Relaxed surfaces of Ni2TiGa (Fm-3m)

Miller indices refer to the conventional cell with roughly a = 5.8 Å. A slab's termination, or an adsorbate's site, needn't be the most stable one. Unless it was free, the lattice is the bulk crystal's, which may come from another functional.

A (110) slab (7 Ga, 14 Ni and 7 Ti atoms), relaxed in r2SCAN:
28
Lattice="4.1242 0 0 0 5.8325 0 0 0 27.0727" pbc="T T F"
Ti 0 0 7.305
Ga 0 2.916 7.32
Ni 2.062 1.49 7.483
Ni 2.062 4.342 7.483
Ga 2.062 0 9.425
Ni 0 1.387 9.366
Ti 2.062 2.916 9.411
Ni 0 4.446 9.366
Ti 0 0 11.473
Ni 2.062 1.473 11.481
Ga 0 2.916 11.452
Ni 2.062 4.359 11.481
Ga 2.062 0 13.536
Ni 0 1.445 13.536
Ti 2.062 2.916 13.536
Ni 0 4.388 13.536
Ti 0 0 15.6
Ni 2.062 1.473 15.592
Ga 0 2.916 15.621
Ni 2.062 4.359 15.592
Ga 2.062 0 17.647
Ni 0 1.387 17.707
Ti 2.062 2.916 17.662
Ni 0 4.446 17.707
Ni 2.062 1.49 19.59
Ni 2.062 4.342 19.59
Ti 0 0 19.767
Ga 0 2.916 19.753

A (331) slab (16 Ga, 32 Ni and 16 Ti atoms), relaxed in r2SCAN:
64
Lattice="4.1242 0 0 0 17.9771 0 0 0 25.4046" pbc="T T F"
Ti 0 17.955 7.505
Ni 2.062 16.551 7.891
Ni 0 7.376 7.957
Ga 0 15.117 8.021
Ga 2.062 6.08 8.052
Ni 0 4.746 8.5
Ni 2.062 13.788 8.51
Ti 2.062 3.307 8.634
Ti 0 12.324 8.644
Ni 0 1.932 8.982
Ni 2.062 10.952 9.142
Ga 0 9.51 9.222
Ga 2.062 0.541 9.314
Ni 2.062 8.178 9.501
Ni 0 17.069 9.674
Ti 0 6.658 10.02
Ti 2.062 15.61 10.08
Ni 2.062 5.12 10.389
Ni 0 14.107 10.357
Ga 0 3.782 10.715
Ga 2.062 12.77 10.739
Ni 2.062 2.402 10.984
Ni 0 11.361 10.964
Ti 0 0.952 11.346
Ti 2.062 9.915 11.33
Ni 0 8.536 11.719
Ni 2.062 17.514 11.711
Ga 2.062 7.115 11.985
Ga 0 16.074 12.043
Ni 0 5.724 12.354
Ni 2.062 14.68 12.387
Ti 2.062 4.278 12.714
Ti 0 13.226 12.691
Ni 0 2.824 13.018
Ni 2.062 11.78 13.05
Ga 2.062 1.43 13.362
Ga 0 10.389 13.42
Ni 2.062 8.968 13.686
Ni 0 17.967 13.693
Ti 0 7.589 14.074
Ti 2.062 16.552 14.059
Ni 2.062 6.143 14.441
Ni 0 15.102 14.421
Ga 0 4.734 14.666
Ga 2.062 13.722 14.69
Ni 2.062 3.397 15.048
Ni 0 12.384 15.015
Ti 0 1.894 15.325
Ti 2.062 10.846 15.384
Ni 2.062 0.435 15.731
Ni 0 9.326 15.904
Ga 0 16.963 16.091
Ga 2.062 7.994 16.182
Ni 0 6.552 16.263
Ni 2.062 15.572 16.422
Ti 2.062 5.18 16.76
Ti 0 14.197 16.771
Ni 0 3.716 16.895
Ni 2.062 12.758 16.904
Ga 2.062 2.387 17.383
Ni 2.062 10.128 17.448
Ga 0 11.424 17.352
Ni 0 0.953 17.514
Ti 2.062 17.526 17.9

A (111) slab (5 Ga, 10 Ni and 5 Ti atoms), relaxed in r2SCAN with the first 10 atoms held:
20
Lattice="4.1242 0 0 -2.0621 3.5717 0 0 0 30.6952" pbc="T T F"
Ni 2.062 1.191 11.559
Ga 0 0 12.401
Ni 0 2.381 13.243
Ti 2.062 1.191 14.085
Ni 0 0 14.927
Ga 0 2.381 15.769
Ni 2.062 1.191 16.61
Ti 0 0 17.452
Ni 0 2.381 18.294
Ga 2.062 1.191 19.136
Ti 0 0 7.451
Ni 0 2.381 8.185
Ga 2.062 1.191 8.976
Ni 0 0 9.817
Ti 0 2.381 10.713
Ni 0 0 19.947
Ti 0 2.381 20.809
Ni 2.062 1.191 21.761
Ga 0 0 22.515
Ni 0 2.381 23.021

A (211) slab (9 Ga, 18 Ni and 9 Ti atoms), relaxed in r2SCAN:
36
Lattice="4.1242 0 0 0 10.1023 0 0 0 24.2245" pbc="T T F"
Ti 2.062 3.333 7.435
Ga 2.062 8.488 7.433
Ni 2.062 0.859 7.577
Ni 2.062 6.011 7.584
Ni 0 2.481 8.449
Ga 0 5.016 8.428
Ni 0 7.543 8.522
Ti 0 10.061 8.451
Ni 2.062 4.14 9.691
Ti 2.062 6.696 9.742
Ga 2.062 1.653 9.793
Ni 2.062 9.203 9.841
Ni 0 0.786 10.89
Ti 0 3.343 10.902
Ni 0 5.863 10.938
Ga 0 8.381 10.919
Ti 2.062 0 12.112
Ni 2.062 2.535 12.127
Ga 2.062 5.051 12.112
Ni 2.062 7.567 12.097
Ga 0 1.721 13.305
Ni 0 4.239 13.287
Ti 0 6.759 13.322
Ni 0 9.316 13.335
Ni 2.062 0.899 14.384
Ga 2.062 8.449 14.432
Ti 2.062 3.406 14.482
Ni 2.062 5.962 14.533
Ni 0 2.56 15.703
Ti 0 0.041 15.774
Ga 0 5.087 15.796
Ni 0 7.621 15.775
Ni 2.062 4.091 16.641
Ni 2.062 9.243 16.648
Ga 2.062 1.614 16.792
Ti 2.062 6.769 16.79
